Relaxed structures from a DFT study of the (42-61) twin boundary in hcp Ru

They can include metastable forms and reference structures, such as a clean host or a free molecule. Learned potentials proposed many of the starting structures, and made any amorphous part.

The cleaved cell (Ru108, net moment 1.5 μB), relaxed in r2SCAN:
108
Lattice="7.1544 0 0 -2.5551 8.5705 0 0 0 37.3601" pbc="T T F"
Ru -0.348 3.733 6.615
Ru 5.234 1.69 6.659
Ru -0.352 8.112 7.04
Ru 2.164 3.705 7.433
Ru 0.595 1.566 7.451
Ru 2.168 7.96 7.827
Ru 0.652 5.834 7.865
Ru 4.719 3.617 8.194
Ru 3.217 1.463 8.299
Ru 4.728 7.835 8.62
Ru 3.197 5.72 8.7
Ru 5.782 1.384 9.147
Ru 0.153 3.529 9.086
Ru 0.142 7.778 9.521
Ru -1.375 5.615 9.585
Ru 1.16 1.287 10.03
Ru 2.677 3.425 9.967
Ru 2.685 7.697 10.421
Ru 1.181 5.549 10.462
Ru 5.233 3.35 10.843
Ru 3.709 1.201 10.93
Ru 3.707 5.447 11.325
Ru -1.923 7.589 11.26
Ru 0.647 3.271 11.748
Ru 6.27 1.117 11.818
Ru -0.891 5.344 12.207
Ru 0.651 7.494 12.18
Ru 3.191 3.167 12.592
Ru 1.659 1.026 12.661
Ru 3.214 7.422 13.068
Ru 1.676 5.265 13.157
Ru 5.749 3.071 13.481
Ru 4.219 0.917 13.562
Ru 4.217 5.173 13.926
Ru -1.402 7.325 13.878
Ru 1.158 2.999 14.409
Ru 6.797 0.848 14.49
Ru 1.137 7.227 14.835
Ru -0.388 5.056 14.876
Ru 3.697 2.909 15.186
Ru 2.15 0.765 15.272
Ru 3.722 7.13 15.692
Ru 2.196 5.007 15.795
Ru 4.774 0.643 16.219
Ru 6.255 2.794 16.194
Ru -0.901 7.041 16.428
Ru 4.71 4.909 16.504
Ru 1.619 2.701 17.081
Ru 0.092 0.55 17.29
Ru 0.181 4.859 17.597
Ru 1.826 6.934 17.625
Ru 2.728 0.414 17.713
Ru 4.108 2.653 17.691
Ru 5.02 4.703 18.867
Ru -0.755 6.942 18.888
Ru 5.036 0.575 18.985
Ru -0.476 2.651 18.956
Ru 2.385 4.842 19.299
Ru 3.915 6.989 19.504
Ru 2.4 0.629 20.073
Ru 3.946 2.76 20.15
Ru -0.09 4.934 20.365
Ru 1.393 7.083 20.388
Ru -0.111 0.726 20.79
Ru 1.415 2.85 20.895
Ru 4.443 5.055 21.31
Ru -1.166 7.2 21.397
Ru 4.458 0.774 21.701
Ru 5.983 2.946 21.745
Ru 1.935 5.136 22.094
Ru 3.45 7.29 22.174
Ru 1.915 0.894 22.659
Ru 3.446 3.048 22.699
Ru -0.647 5.209 23.014
Ru 0.888 7.356 23.096
Ru 6.526 0.987 23.431
Ru 0.905 3.143 23.515
Ru 3.953 5.318 23.922
Ru -1.668 7.463 23.995
Ru 3.963 1.063 24.353
Ru 5.497 3.209 24.404
Ru 1.402 5.406 24.775
Ru 2.937 7.556 24.841
Ru 1.389 1.17 25.246
Ru 2.928 3.306 25.323
Ru -1.151 5.492 25.634
Ru 0.379 7.648 25.741
Ru 6.004 1.256 26.115
Ru 0.374 3.404 26.183
Ru 3.448 5.574 26.539
Ru -2.184 7.747 26.609
Ru 3.48 1.336 27.032
Ru 4.991 3.515 27.056
Ru 0.911 5.665 27.423
Ru 2.449 7.803 27.524
Ru 0.909 1.437 27.898
Ru 2.41 3.586 27.947
Ru -1.632 5.786 28.244
Ru -0.152 7.919 28.388
Ru 5.488 1.542 28.737
Ru -0.165 3.686 28.774
Ru 2.9 5.833 29.168
Ru 4.452 7.952 29.215
Ru 2.99 1.64 29.554
Ru 4.475 3.83 29.619
Ru 0.266 6.021 29.952
Ru 1.931 8.009 30.026
Ru 5.101 5.996 30.746
